Relaxed point defects in Al2GeO5 (Pnnm)

Each is one defect in a periodic cell, named by the atoms that it adds and removes. Nearby atoms may have rearranged, and its site needn't be the most stable one. Unless it was free, the lattice is the bulk crystal's, which may come from another functional.

Be in place of one Al atom (Al15BeGe8O40, charge -1), loosely relaxed in r2SCAN:
64
Lattice="7.9334 0 5.664 -7.9334 0 5.664 0 -8.049 5.664" pbc="T T T"
O -0.474 -1.116 2.801
O -2.253 -2.873 4.249
O 1.772 -1.09 4.248
Al 0.002 -0.038 4.22
O -0.736 -4.772 5.266
Al -1.032 -2.923 5.618
O 0.554 -6.936 5.713
Al 1.02 -5.15 5.707
O -4.6 -2.925 5.695
O 3.404 -2.942 5.696
O -0.508 -1.136 5.661
Ge 1.898 -1.995 5.755
O 0.737 -3.281 6.042
Be 0.39 -7.972 7.046
O -2.125 -3.142 7.047
O 5.808 -3.143 7.05
O -1.849 -6.849 7.107
O 2.258 -5.128 7.063
Al -3.992 -4.04 7.095
Al 3.987 -4.045 7.118
O 1.856 -0.855 7.109
O -6.042 -0.829 7.1
O 4.717 -0.757 8.143
O -3.202 -0.742 8.169
Ge -2.032 -2.022 8.415
Ge 5.95 -1.982 8.39
O 0.583 -6.994 8.473
Al -2.952 -6.937 8.469
Al 5.017 -6.927 8.484
O -3.474 -5.137 8.523
O 4.536 -5.136 8.511
O -4.521 -2.878 8.483
O 3.391 -2.898 8.47
Al -4.976 -1.086 8.519
O -0.541 -1.068 8.459
Al 2.957 -1.112 8.531
Ge -5.857 -6.024 8.597
Ge 2.053 -6.023 8.572
O 3.25 -7.277 8.846
O -4.701 -7.306 8.89
O -1.844 -7.187 9.881
O 6.109 -7.178 9.9
O -5.823 -4.884 9.949
O 2.111 -4.89 9.93
Al -3.981 -3.972 9.882
Al 3.955 -3.944 9.879
O -2.238 -2.911 9.927
O 1.75 -1.112 9.885
Al 0.008 -0.025 9.991
O -0.731 -4.78 10.921
Ge -1.901 -6.051 11.23
O 0.54 -6.919 11.302
Ge 6.014 -6.037 11.261
O -3.396 -5.092 11.297
O 4.529 -5.041 11.27
Al -1.009 -2.94 11.313
O -0.388 -1.227 11.294
Al 1.039 -5.143 11.357
Ge 1.788 -1.982 11.425
O 0.738 -3.346 11.807
Al 0.03 -8.015 12.709
O 2.266 -5.188 12.72
O -1.718 -6.93 12.753
O 0.567 -6.961 14.202

Be in place of one Al atom (Al15BeGe8O40, charge +1), loosely relaxed in r2SCAN:
64
Lattice="7.9334 0 5.664 -7.9334 0 5.664 0 -8.049 5.664" pbc="T T T"
Al -0.05 -0.095 1.447
O -0.565 -1.115 2.872
O -3.226 -0.762 2.985
O 1.733 -1.008 4.221
O -2.105 -3.12 4.274
O 0.487 -7.013 5.661
O -0.107 -5.664 5.655
Be 1.303 -4.751 5.665
O 0.555 -3.306 5.666
O -4.463 -2.946 5.664
O 3.329 -2.931 5.665
Al -1.111 -2.658 5.663
Ge -5.953 -1.977 5.668
Ge 1.814 -2.014 5.664
O -0.583 -1.001 5.665
O 2.182 -4.934 7.016
O 5.732 -3.026 7.046
O -1.837 -7.145 7.115
Al -3.973 -4.044 7.134
Al 3.94 -4.014 7.106
O -2.105 -3.121 7.05
O 1.735 -1.003 7.104
O -6.151 -0.937 7.083
O -3.228 -0.757 8.311
Ge 1.992 -5.957 8.437
Al -2.973 -6.936 8.535
O 0.512 -6.946 8.455
Al 4.96 -6.933 8.452
O -3.398 -5.138 8.51
O 4.533 -5.138 8.482
O -4.494 -2.875 8.485
O 3.439 -2.877 8.504
Ge -2.079 -2.056 8.476
Ge 5.86 -2.061 8.507
Al -5.018 -1.08 8.5
O -0.568 -1.114 8.452
Al 2.915 -1.083 8.491
O 3.166 -7.251 8.569
Ge -5.94 -5.958 8.56
Al -0.002 -7.971 9.939
O 6.092 -7.149 9.872
O -1.778 -7.033 9.892
O 2.188 -4.975 9.911
Al -3.993 -4.01 9.884
Al 3.96 -4.042 9.856
O -2.212 -3.007 9.946
O 1.776 -0.952 9.906
Al -0.05 -0.099 9.879
O -5.752 -4.928 9.976
O 0.601 -6.885 11.328
Ge 6.006 -6.184 11.324
Ge -1.941 -6.022 11.322
O -3.435 -5.084 11.326
Al 1.051 -5.1 11.329
O 4.655 -5.078 11.326
O -0.746 -4.764 11.297
Al -1.027 -2.921 11.325
O -0.582 -1.13 11.327
O 0.782 -3.228 11.353
Al -0.002 -7.968 12.716
O 2.193 -4.985 12.746
O -1.769 -7.014 12.764
O 3.166 -7.253 14.111
O 0.513 -6.947 14.202

Be in place of one Al atom (Al15BeGe8O40, charge +3), loosely relaxed in r2SCAN:
64
Lattice="7.9334 0 5.664 -7.9334 0 5.664 0 -8.049 5.664" pbc="T T T"
O -0.344 -0.923 1.558
O -0.65 -1.28 2.819
O 1.671 -1.141 4.176
O -2.273 -2.993 4.303
Al 0.045 0 4.279
O -0.73 -4.774 5.266
Al 1.04 -5.101 5.649
O -4.551 -2.952 5.64
Al -1.029 -2.929 5.63
O -0.54 -1.138 5.629
O 0.487 -6.94 5.664
O 3.404 -2.974 5.681
Ge -6.001 -1.96 5.676
Ge 1.906 -2.023 5.712
O 0.739 -3.282 6.014
O 2.246 -5.152 7.044
Al 3.927 -4.169 7.044
O 5.745 -3.251 7.024
Be -0.098 -7.307 7.106
O -1.688 -6.807 7.099
Al -3.938 -4.001 7.085
O -2.114 -3.148 7.061
O -5.936 -0.906 7.063
O 1.824 -0.891 7.07
O 4.736 -0.692 8.081
O -3.185 -0.786 8.2
Al -2.926 -6.91 8.44
Ge 5.491 -2.224 8.42
Ge -1.972 -2.026 8.419
O 0.541 -6.948 8.517
Ge -5.825 -5.916 8.481
O 4.484 -5.211 8.483
O -3.446 -5.139 8.473
O -4.495 -2.891 8.501
O 3.574 -2.839 8.473
Al -4.958 -1.128 8.534
O -0.5 -1.037 8.507
Al 2.914 -1.002 8.476
Ge 2.084 -6.063 8.554
O -4.711 -7.248 8.73
O 3.231 -7.341 8.893
O -1.804 -7.23 9.833
O 6.159 -7.224 9.904
O -5.787 -4.891 9.915
O 2.138 -4.883 9.881
Al 3.912 -4.068 9.896
Al -4.003 -4.014 9.867
O -2.197 -2.909 9.935
O 1.697 -0.971 9.887
O -0.725 -4.948 11.054
Ge -1.961 -6.188 11.244
Ge 6.009 -6.016 11.196
O -3.4 -5.162 11.244
O 0.646 -6.961 11.286
Al 1.061 -5.167 11.293
O 4.492 -5.131 11.296
Al -1.144 -3.276 11.285
O 0.594 -3.087 11.412
Al 0.055 -8.029 12.673
O 2.201 -4.959 12.677
O -1.719 -7.039 12.753
Al -2.92 -7.008 14.148
O 0.594 -6.849 14.073
Al 0.099 -7.848 15.451

Be in place of one Al atom (Al15BeGe8O40, atomic moments summing to 0.9 μB), loosely relaxed in r2SCAN:
64
Lattice="7.9334 0 5.664 -7.9334 0 5.664 0 -8.049 5.664" pbc="T T T"
O -0.55 -1.108 2.797
O -2.222 -2.987 4.232
O 1.745 -1.043 4.217
Al 0.001 -0.007 4.23
O -0.521 -4.742 5.469
O 0.525 -6.973 5.626
Ge -1.751 -6.004 5.598
Be 1.097 -5.423 5.613
Al -1.089 -3.002 5.641
O -4.532 -2.978 5.661
O 3.391 -2.937 5.666
Ge 2.003 -1.877 5.741
O -0.583 -1.155 5.66
O 0.61 -2.846 6.226
Al -0.015 -8.047 7.019
O 2.102 -5.031 6.964
O 5.776 -3.152 7.034
O -1.732 -6.976 7.077
Al -3.96 -4.074 7.092
Al 3.909 -4.063 7.087
O -2.188 -3.124 7.05
O -6.125 -0.929 7.076
O 1.926 -0.748 7.088
O 4.722 -0.758 8.199
O -3.218 -0.77 8.334
Ge 1.995 -5.976 8.446
Ge -2.039 -2.052 8.447
Ge 5.88 -2.052 8.405
O -0.548 -1.089 8.447
O 0.526 -6.973 8.485
Al -2.938 -6.95 8.456
Al 4.974 -6.942 8.483
O -3.433 -5.166 8.494
O 4.48 -5.155 8.464
O -4.554 -2.915 8.468
O 3.407 -2.89 8.473
Al -5.007 -1.108 8.476
Al 2.95 -1.081 8.535
O 3.174 -7.271 8.61
Ge -5.893 -6.012 8.599
O -4.706 -7.287 8.854
O -1.834 -7.191 9.885
O 6.131 -7.102 9.871
O 2.132 -4.959 9.901
Al -4.053 -4.037 9.862
Al 3.955 -4.03 9.858
O -2.227 -2.998 9.913
O 1.723 -1.108 9.879
Al -0.02 -0.045 9.929
O -5.859 -4.929 9.99
O -0.762 -4.824 11.057
O 0.53 -6.953 11.3
Ge -1.961 -6.074 11.253
Al 1.033 -5.165 11.328
O -3.455 -5.124 11.292
O 4.635 -5.085 11.279
Al -1.042 -2.961 11.296
O -0.575 -1.169 11.311
Ge 1.903 -2.03 11.368
O 0.738 -3.31 11.589
Al 0.006 -7.989 12.729
O -1.776 -7.018 12.736
O 2.237 -5.154 12.718
O 0.544 -6.964 14.176

Be in place of one Al atom (Al15BeGe8O40, charge +2, atomic moments summing to 0.9 μB), loosely relaxed in r2SCAN:
64
Lattice="7.9334 0 5.664 -7.9334 0 5.664 0 -8.049 5.664" pbc="T T T"
O -0.46 -0.921 1.518
O -0.673 -1.298 2.808
O 1.685 -1.162 4.178
O -2.287 -2.962 4.311
Al 0.068 -0.025 4.27
O -0.729 -4.753 5.239
O -4.563 -2.963 5.638
Al -1.022 -2.918 5.627
O -0.529 -1.137 5.626
O 0.476 -6.931 5.66
Al 1.031 -5.096 5.655
O 3.399 -2.979 5.688
Ge 1.9 -2.022 5.711
Ge -5.988 -1.926 5.717
O 0.74 -3.285 6.051
O 2.247 -5.173 7.04
Al 3.93 -4.172 7.048
O 5.741 -3.254 7.031
Be -0.109 -7.32 7.098
O -1.686 -6.771 7.107
Al -3.936 -3.988 7.09
O -2.103 -3.14 7.064
O -5.889 -0.86 7.063
O 1.826 -0.885 7.069
O 4.712 -0.692 8.043
O -3.174 -0.762 8.215
Al -2.933 -6.909 8.432
Ge 5.491 -2.206 8.418
Ge -1.98 -2.011 8.423
O 0.54 -6.965 8.509
Ge -5.813 -5.912 8.489
O 4.481 -5.198 8.492
O -3.474 -5.143 8.476
O -4.473 -2.889 8.497
O 3.565 -2.836 8.475
Al -4.951 -1.128 8.522
O -0.499 -1.026 8.499
Al 2.905 -1 8.479
Ge 2.088 -6.081 8.553
O -4.714 -7.251 8.762
O 3.24 -7.336 8.919
O -1.816 -7.229 9.826
O 6.163 -7.212 9.906
O -5.801 -4.88 9.918
O 2.124 -4.885 9.871
Al 3.906 -4.065 9.898
Al -4.015 -4.004 9.862
O -2.179 -2.884 9.947
O 1.689 -0.984 9.889
O -0.722 -4.93 11.036
Ge -1.953 -6.18 11.232
Ge 6.021 -6.001 11.2
O -3.396 -5.153 11.238
O 0.637 -6.957 11.274
Al 1.058 -5.168 11.29
O 4.497 -5.125 11.299
Al -1.134 -3.256 11.3
O 0.601 -3.068 11.439
Al 0.052 -8.02 12.664
O 2.197 -4.97 12.673
O -1.717 -7.012 12.751
O 0.601 -6.845 14.073
Al -2.922 -6.996 14.152
Al 0.105 -7.848 15.452

One interstitial K atom (Al16Ge8KO40, charge +1), loosely relaxed in r2SCAN:
65
Lattice="7.9334 0 5.664 -7.9334 0 5.664 0 -8.049 5.664" pbc="T T T"
Al -0.005 -0.002 1.389
Ge -2.053 -1.998 2.921
O -0.549 -1.06 2.86
O -3.223 -0.72 3.193
O 1.826 -0.858 4.232
O -2.133 -3.123 4.279
O 0.756 -3.257 5.345
Al 1.031 -5.093 5.646
O -4.536 -2.913 5.631
O 3.421 -2.939 5.637
Ge 1.929 -1.987 5.588
O 0.604 -6.908 5.67
Ge -1.916 -6.023 5.74
Al -1.025 -2.904 5.687
O -0.551 -1.112 5.658
O -0.737 -4.763 5.993
O 2.178 -4.931 7.039
O -1.816 -7.159 7.092
Al -3.964 -3.961 7.114
Al 4.001 -3.968 7.115
O -2.239 -2.906 7.064
O 5.676 -2.865 7.068
O -6.155 -1.075 7.065
O 1.74 -1.053 7.074
Al -0.011 -0.026 7.054
O 3.222 -7.28 8.217
Ge 2.047 -5.995 8.447
Al 2.935 -1.102 8.446
Al -2.907 -6.899 8.491
O 0.553 -6.946 8.473
O -3.395 -5.126 8.481
O 4.535 -5.138 8.498
O -4.508 -2.88 8.519
O 3.423 -2.876 8.497
Al -4.994 -1.111 8.505
O -0.546 -1.062 8.526
Al 5.015 -6.92 8.556
Ge -2.039 -2.017 8.571
O -3.21 -0.739 8.806
Al 0.004 -8.01 9.942
O -1.75 -6.918 9.919
O 6.228 -6.947 9.918
O -5.661 -5.135 9.947
O 2.259 -5.11 9.945
Al -3.911 -4.027 9.884
Al 3.985 -4.03 9.881
O -2.119 -3.129 9.944
O 1.83 -0.887 9.87
O 0.716 -3.288 10.887
K -4.419 -7.482 11.248
Ge 1.854 -2.031 11.232
O 0.469 -6.858 11.33
Al 1.044 -5.09 11.312
O -0.493 -1.126 11.333
Ge -1.778 -5.995 11.432
O -3.321 -5.07 11.362
O 4.524 -5.079 11.36
Al -1.04 -2.89 11.367
O -0.697 -4.697 11.818
O 2.143 -4.863 12.718
O -1.868 -7.165 12.761
O 3.226 -7.265 13.892
O 0.554 -6.942 14.123
Ge 2.043 -5.981 14.075
Al 0.01 -7.997 15.604

One interstitial K atom (Al16Ge8KO40, charge -1), loosely relaxed in r2SCAN:
65
Lattice="7.9334 0 5.664 -7.9334 0 5.664 0 -8.049 5.664" pbc="T T T"
Al 0.114 -0.087 1.398
Ge -2.036 -2.001 2.885
O -0.524 -1.073 2.871
O -3.203 -0.735 3.209
O -2.099 -3.101 4.266
O 1.834 -0.882 4.256
O 0.755 -3.259 5.524
O 0.603 -6.98 5.676
Ge -1.933 -6.122 5.7
Al 1.044 -5.146 5.666
O 3.352 -2.965 5.679
O -4.421 -2.877 5.679
Al -1.006 -2.937 5.681
Ge 1.908 -1.949 5.656
O -0.536 -1.093 5.685
O -0.736 -4.85 5.791
O 5.586 -2.776 7.014
O -1.825 -7.177 7.113
O 2.193 -5.007 7.06
Al -3.931 -3.981 7.116
Al 4.027 -3.954 7.123
O -2.118 -3.049 7.096
O -6.117 -1.031 7.069
O 1.794 -0.962 7.11
O -3.207 -0.717 8.243
Ge -5.891 -5.967 8.439
O 3.226 -7.212 8.479
O 0.56 -6.957 8.492
Al 5.053 -6.859 8.464
O -3.36 -5.095 8.517
O 4.57 -5.084 8.504
O -4.528 -2.876 8.524
O 3.414 -2.876 8.509
Ge -2.04 -1.994 8.507
Al -5.001 -1.091 8.478
O -0.53 -1.068 8.505
Al 2.935 -1.106 8.537
Al -2.874 -6.877 8.562
Ge 2.015 -5.943 8.556
O 6.122 -7.119 9.913
Al -3.908 -3.97 9.906
Al 4.002 -3.993 9.912
Al -0.071 -7.96 9.959
O -1.753 -6.954 9.983
O -5.681 -5.099 9.97
O 2.246 -4.946 9.988
O -2.352 -2.797 10.023
O 1.828 -1.017 9.953
Al 0.13 -0.086 9.962
O -0.477 -4.495 10.216
K -4.153 -7.715 11.344
O 0.452 -6.773 11.348
O 4.546 -5.117 11.35
Al 0.979 -4.915 11.344
Al -1.076 -3.018 11.348
Ge 1.724 -2.304 11.34
O -0.451 -1.253 11.341
Ge -1.469 -5.72 11.352
O -3.172 -4.969 11.351
O -0.483 -4.499 12.481
Al -0.078 -7.969 12.733
O -1.757 -6.965 12.712
O 2.24 -4.923 12.701
O 3.245 -7.247 14.073
O 0.578 -6.966 14.188

One interstitial O atom (Al16Ge8O41), relaxed in r2SCAN with the lattice free:
65
Lattice="-7.8978 -0.0709 -5.6688 7.8977 0.0709 -5.6688 -0.0719 -8.1381 5.6688" pbc="T T T"
Al -0.084 -0.18 -9.897
O -0.574 -1.163 -8.449
O -2.143 -3.091 -7.06
O 1.84 -0.912 -7.115
O 0.262 -7.3 -5.673
Ge -1.846 -6.137 -5.673
O -0.642 -4.875 -5.673
Al 1.179 -4.884 -5.673
O -4.524 -3.069 -5.673
O 0.779 -3.119 -5.673
Al -1.012 -2.896 -5.673
O 3.424 -2.893 -5.673
Ge 1.995 -1.88 -5.673
O -0.592 -1.088 -5.673
O -1.86 -7.168 -4.251
O -2.143 -3.091 -4.286
Al -3.951 -4.143 -4.231
Al 3.937 -3.999 -4.181
O 5.729 -3.076 -4.233
O -6.182 -1.148 -4.248
O 1.84 -0.912 -4.231
O 2.129 -4.774 -4.13
O 3.115 -7.296 -3.063
O 0.468 -7.068 -2.886
Ge 1.921 -6.05 -2.926
O -3.393 -5.228 -2.854
O -4.448 -2.93 -2.902
O -0.574 -1.163 -2.897
Al -4.968 -1.131 -2.891
O 4.712 -0.72 -2.934
Al -2.999 -7.029 -2.843
Al 4.899 -6.958 -2.834
Ge -5.977 -6.121 -2.751
O 4.505 -5.157 -2.823
O 3.449 -2.859 -2.775
Ge -2.074 -2.109 -2.85
Ge 5.823 -2.038 -2.827
Al 2.93 -1.06 -2.786
O -3.186 -0.791 -2.743
O -4.782 -7.367 -2.614
O -5.768 -4.845 -1.547
Al -3.96 -4.07 -1.496
Al -0.093 -8.116 -1.381
O -1.872 -7.162 -1.427
O 6.037 -7.098 -1.426
O 2.123 -5.151 -1.422
Al 3.946 -4.072 -1.446
O -2.169 -3.147 -1.444
O 1.715 -1.077 -1.429
Al -0.084 -0.18 -1.449
O 0.5 -7.027 -0.004
O -6.364 -6.729 -0.004
Ge -2.025 -6.154 -0.004
Al 0.993 -5.252 -0.004
O -3.488 -5.181 -0.004
O 4.555 -5.119 -0.004
O -0.821 -4.916 -0.004
O 0.73 -3.36 -0.004
Al -1.07 -3.046 -0.004
Ge 1.881 -2.079 -0.004
O -0.674 -1.261 -0.004
Al -0.093 -8.116 1.372
O -1.872 -7.162 1.419
O 2.123 -5.151 1.414
O 0.468 -7.068 2.878

One interstitial H atom (Al16Ge8HO40, charge -1), loosely relaxed in r2SCAN:
65
Lattice="7.9334 0 5.664 -7.9334 0 5.664 0 -8.049 5.664" pbc="T T T"
O -0.542 -1.079 2.812
O 1.71 -1.094 4.212
O -2.254 -2.901 4.279
O -0.748 -4.768 5.309
Al -1.036 -2.906 5.642
O 0.542 -6.914 5.669
Al 1.024 -5.117 5.696
O -4.57 -2.956 5.698
O 3.388 -2.828 5.695
Ge 1.864 -1.941 5.748
O -0.545 -1.119 5.684
O 0.727 -3.256 6.021
Al 0.021 -8.032 7.052
O -1.729 -6.941 7.089
O 2.224 -5.098 7.07
Al -4.004 -4.055 7.111
Al 3.962 -3.987 7.11
O -2.132 -3.15 7.052
O 5.773 -3.118 7.093
O -6.11 -0.912 7.107
O 1.83 -0.852 7.138
O -3.208 -0.764 8.156
O 4.707 -0.738 8.155
Ge -2.02 -2.021 8.41
Ge 5.885 -1.998 8.44
O 0.595 -6.973 8.495
Al -2.91 -6.932 8.484
O 4.474 -5.155 8.504
O -3.462 -5.147 8.5
O -4.533 -2.882 8.482
O 3.396 -2.877 8.508
Al -4.995 -1.098 8.513
O -0.522 -1.09 8.479
Al 2.939 -1.08 8.539
Ge -5.849 -5.998 8.595
Ge 2.088 -6.018 8.57
O 3.247 -7.308 8.838
O -4.684 -7.281 8.87
O -1.726 -7.129 9.81
Al -0.013 -8.028 9.946
O 6.089 -7.198 9.916
O -5.82 -4.861 9.95
O 2.092 -4.914 9.948
Al 3.916 -3.996 9.887
Al -3.982 -3.931 9.889
O -2.224 -2.933 9.903
O 1.737 -1.093 9.91
Al 0.01 -0.044 9.963
Ge 6.017 -6.045 11.25
O -0.887 -4.942 11.162
O 0.659 -6.979 11.312
Ge -2.239 -6.273 11.335
O 4.513 -5.101 11.3
O -3.414 -4.89 11.299
Al -1.087 -3.068 11.318
Al 0.925 -5.194 11.354
Ge 1.839 -2.028 11.399
O -0.509 -1.175 11.351
H -3.501 -7.232 11.523
O 0.69 -3.342 11.576
Al 0.02 -7.966 12.733
O 2.194 -5.113 12.734
O -1.565 -6.907 12.901
Al -2.904 -6.961 14.13
O 0.608 -6.977 14.244

One interstitial H atom (Al16Ge8HO40, atomic moments summing to 0.5 μB), relaxed in r2SCAN:
65
Lattice="7.9334 0 5.664 -7.9334 0 5.664 0 -8.049 5.664" pbc="T T T"
O -0.557 -1.07 2.813
Al 2.939 -1.092 2.871
O 1.727 -1.1 4.245
O -2.238 -2.908 4.274
Al -0.004 -0.022 4.29
O -0.738 -4.765 5.316
Al -1.027 -2.914 5.65
O 0.543 -6.907 5.665
Al 1.031 -5.117 5.7
O -4.523 -2.936 5.705
O 3.409 -2.933 5.705
O -0.54 -1.124 5.685
Ge -6.023 -1.988 5.759
Ge 1.908 -1.987 5.759
O 0.741 -3.266 6.036
Al 0.005 -8.007 7.059
O -1.726 -6.933 7.102
O 2.243 -5.125 7.075
Al -3.956 -4.047 7.122
Al 3.977 -4.046 7.121
O -2.125 -3.147 7.065
O 5.809 -3.146 7.066
O -6.098 -0.865 7.123
O 1.841 -0.858 7.118
O -3.224 -0.741 8.151
O 4.709 -0.74 8.155
Ge -2.054 -2.017 8.423
Ge 5.877 -2.018 8.425
O 0.56 -6.959 8.536
Al -2.937 -6.937 8.479
Al 4.997 -6.939 8.479
O -3.422 -5.148 8.517
O 4.508 -5.15 8.516
O -4.506 -2.881 8.497
O 3.428 -2.881 8.496
O -0.555 -1.071 8.475
Al 2.939 -1.092 8.532
Ge -5.877 -6.009 8.588
Ge 2.06 -6.013 8.59
O -4.708 -7.288 8.856
O 3.228 -7.291 8.868
O -1.833 -7.167 9.891
O 6.095 -7.172 9.895
O -5.805 -4.883 9.95
O 2.127 -4.882 9.947
Al -3.971 -3.979 9.891
Al 3.961 -3.982 9.891
O -2.238 -2.905 9.937
O 1.729 -1.1 9.909
Al -0.009 -0.022 9.955
O -0.739 -4.764 10.981
O 0.547 -6.906 11.328
Ge -1.907 -6.043 11.255
Ge 6.027 -6.042 11.253
O -3.401 -5.085 11.307
O 4.527 -5.095 11.308
Al -1.027 -2.914 11.314
O -0.542 -1.123 11.348
Al 1.03 -5.116 11.363
H -4.129 -7.72 11.456
O 0.742 -3.266 11.694
Al 0.011 -8.005 12.723
O 2.24 -5.121 12.74
O -1.718 -6.926 12.772
O 0.558 -6.959 14.202

N in place of one O atom (Al16Ge8NO39, charge -1), loosely relaxed in r2SCAN:
64
Lattice="7.9334 0 5.664 -7.9334 0 5.664 0 -8.049 5.664" pbc="T T T"
O -0.561 -1.076 2.786
Al 2.921 -1.099 2.863
O 1.705 -1.119 4.196
O -2.215 -2.934 4.253
Al -0.002 -0.046 4.277
O -0.748 -4.77 5.355
Al -1 -2.896 5.629
O 0.541 -6.902 5.652
Al 1.036 -5.088 5.66
O 3.421 -2.968 5.672
O -4.517 -2.942 5.69
Ge -6.014 -1.99 5.75
O -0.607 -1.106 5.661
Ge 1.962 -1.918 5.791
O 0.769 -3.244 5.888
Al 0.004 -8.004 7.044
O -2.114 -3.139 7.045
O 5.816 -3.144 7.049
Al 0.107 -0.005 7.04
O -1.736 -6.946 7.096
O 2.224 -5.101 7.062
Al -3.953 -4.054 7.106
Al 3.987 -4.046 7.091
O -6.088 -0.852 7.098
N 1.866 -0.748 7.09
O -3.242 -0.743 8.154
O 4.716 -0.73 8.162
Ge -2.06 -2.012 8.406
Ge 5.866 -2.019 8.414
O 0.552 -6.958 8.515
Al -2.938 -6.943 8.49
Al 4.993 -6.939 8.462
O -3.409 -5.151 8.487
O 4.509 -5.152 8.497
O -4.504 -2.892 8.469
O 3.469 -2.885 8.49
O -0.57 -1.065 8.48
Al 2.928 -1.084 8.502
Ge -5.863 -6.057 8.574
Ge 2.048 -6.006 8.568
O 3.219 -7.28 8.833
O -4.677 -7.281 8.981
O -1.822 -7.162 9.872
O 6.077 -7.171 9.891
O -5.79 -4.899 9.914
O 2.12 -4.875 9.93
Al -3.986 -4.003 9.878
Al 3.978 -3.985 9.871
O -2.236 -2.907 9.916
O 1.72 -1.11 9.909
Al -0.004 -0.023 9.938
O -0.737 -4.736 10.956
Ge -1.862 -6.057 11.249
O 0.472 -6.869 11.288
Ge 6.021 -6.05 11.254
O -3.381 -5.114 11.292
O 4.522 -5.099 11.29
Al -1.029 -2.907 11.297
O -0.547 -1.121 11.336
Al 1.027 -5.113 11.351
O 0.748 -3.262 11.71
O 2.246 -5.155 12.723
O -1.735 -6.928 12.77
O 0.528 -6.922 14.214

N in place of one O atom (Al16Ge8NO39, charge +1), loosely relaxed in r2SCAN:
64
Lattice="7.9334 0 5.664 -7.9334 0 5.664 0 -8.049 5.664" pbc="T T T"
Al -0.043 -0.011 1.418
O -0.567 -1.076 2.858
O -3.246 -0.769 3.188
O 1.72 -1.042 4.22
O -2.093 -3.142 4.268
N 0.464 -6.797 5.665
O -0.513 -5.55 5.662
Al 1.234 -5.068 5.668
O 0.584 -3.341 5.671
O 3.316 -2.974 5.667
O -4.458 -2.901 5.667
Al -1.103 -2.711 5.666
Ge 1.821 -2.03 5.668
Ge -5.95 -1.928 5.668
O -0.576 -1.036 5.667
O -1.945 -7.243 7.122
O 2.246 -4.989 7.113
Al -3.974 -4.024 7.129
Al 3.985 -4 7.125
O -2.094 -3.142 7.064
O 5.712 -2.96 7.055
O 1.723 -1.036 7.112
O -6.132 -0.881 7.084
O -3.248 -0.767 8.135
Al 4.955 -6.951 8.43
O 0.515 -6.924 8.505
Ge -5.914 -5.996 8.453
Ge 2.022 -5.998 8.549
O -3.397 -5.147 8.509
O 4.536 -5.148 8.49
O -4.499 -2.877 8.498
O 3.434 -2.878 8.498
Ge -2.071 -2.021 8.452
Ge 5.865 -2.023 8.542
Al -5.018 -1.095 8.498
O -0.568 -1.076 8.473
Al 2.916 -1.095 8.5
Al -2.978 -6.951 8.567
O 3.189 -7.283 8.732
Al -0.008 -7.981 9.947
O 5.987 -7.248 9.875
O -1.756 -7.001 9.896
O -5.691 -4.981 9.884
O 2.175 -4.927 9.937
Al -3.949 -3.998 9.872
Al 3.959 -4.023 9.868
O -2.223 -2.955 9.941
O 1.799 -0.885 9.913
Al -0.047 -0.011 9.914
O 0.589 -6.869 11.33
Ge 5.797 -6.295 11.329
Ge -1.915 -6.003 11.329
O -3.421 -5.076 11.33
Al 1.03 -5.056 11.331
O 4.537 -5.092 11.33
O -0.755 -4.713 11.321
O 0.782 -3.18 11.34
Al -1.03 -2.858 11.33
O -0.568 -1.092 11.33
Al -0.008 -7.979 12.713
O 2.176 -4.93 12.725
O -1.754 -6.996 12.765
O 3.187 -7.282 13.944
O 0.513 -6.923 14.157

N in place of one O atom (Al16Ge8NO39, charge +3), loosely relaxed in r2SCAN:
64
Lattice="7.9334 0 5.664 -7.9334 0 5.664 0 -8.049 5.664" pbc="T T T"
Al 0.025 -0.012 1.419
O -0.695 -0.971 2.887
O -3.398 -0.558 3.045
O 1.75 -1.04 4.182
O -2.251 -2.935 4.339
O -0.739 -4.735 5.471
Ge -1.88 -6.04 5.626
O -4.575 -2.914 5.631
Ge 1.905 -2.037 5.606
O 0.56 -6.908 5.724
O 3.409 -2.958 5.676
Al -1.047 -2.903 5.718
O -0.469 -1.095 5.72
Al 1.009 -5.119 5.77
O 0.737 -3.208 6.109
Al -4.019 -3.95 7.028
N 2.466 -0.756 6.963
O -1.748 -7.019 7.095
O 2.227 -5.029 7.095
Al 3.944 -4.07 7.147
O -2.184 -3.106 7.126
O 5.622 -2.882 7.085
O -6.233 -1.149 7.179
O 3.229 -7.385 8.337
O 0.574 -6.978 8.521
Ge 2.092 -6.073 8.498
Ge -5.857 -5.764 8.489
O 4.548 -5.199 8.536
O -4.474 -3.016 8.511
O 3.403 -2.969 8.542
Al -4.964 -1.184 8.495
O -0.477 -1.067 8.493
Al -2.708 -6.957 8.555
Al 4.978 -7.017 8.563
O -3.924 -5.63 8.568
Ge -1.955 -2.107 8.58
Ge 5.774 -1.947 8.563
Al 2.947 -1.325 8.749
O -3.168 -0.866 8.739
O 6.235 -7.077 9.878
Al 3.953 -4.111 9.916
O -2.127 -3.251 9.933
Al 0.044 -8.019 9.971
O -1.663 -6.896 9.957
O 2.26 -5.141 9.978
O -5.878 -4.863 9.989
Al -4.024 -4.04 9.955
O 1.834 -0.869 9.982
O 0.679 -3.297 10.884
O -3.453 -5.125 11.345
Al 0.993 -5.102 11.29
Ge 1.801 -2.039 11.34
O 0.539 -6.892 11.384
Ge -1.93 -5.987 11.445
O 4.536 -5.113 11.392
Al -1.07 -2.928 11.392
O -0.505 -1.152 11.363
O -0.757 -4.753 11.814
O 2.776 -7.693 12.185
Al -0.231 -7.913 12.739
O 2.1 -4.822 12.686
O -1.878 -7.145 12.785
O 0.845 -7.054 14.126
Al 0.056 -8.026 15.657
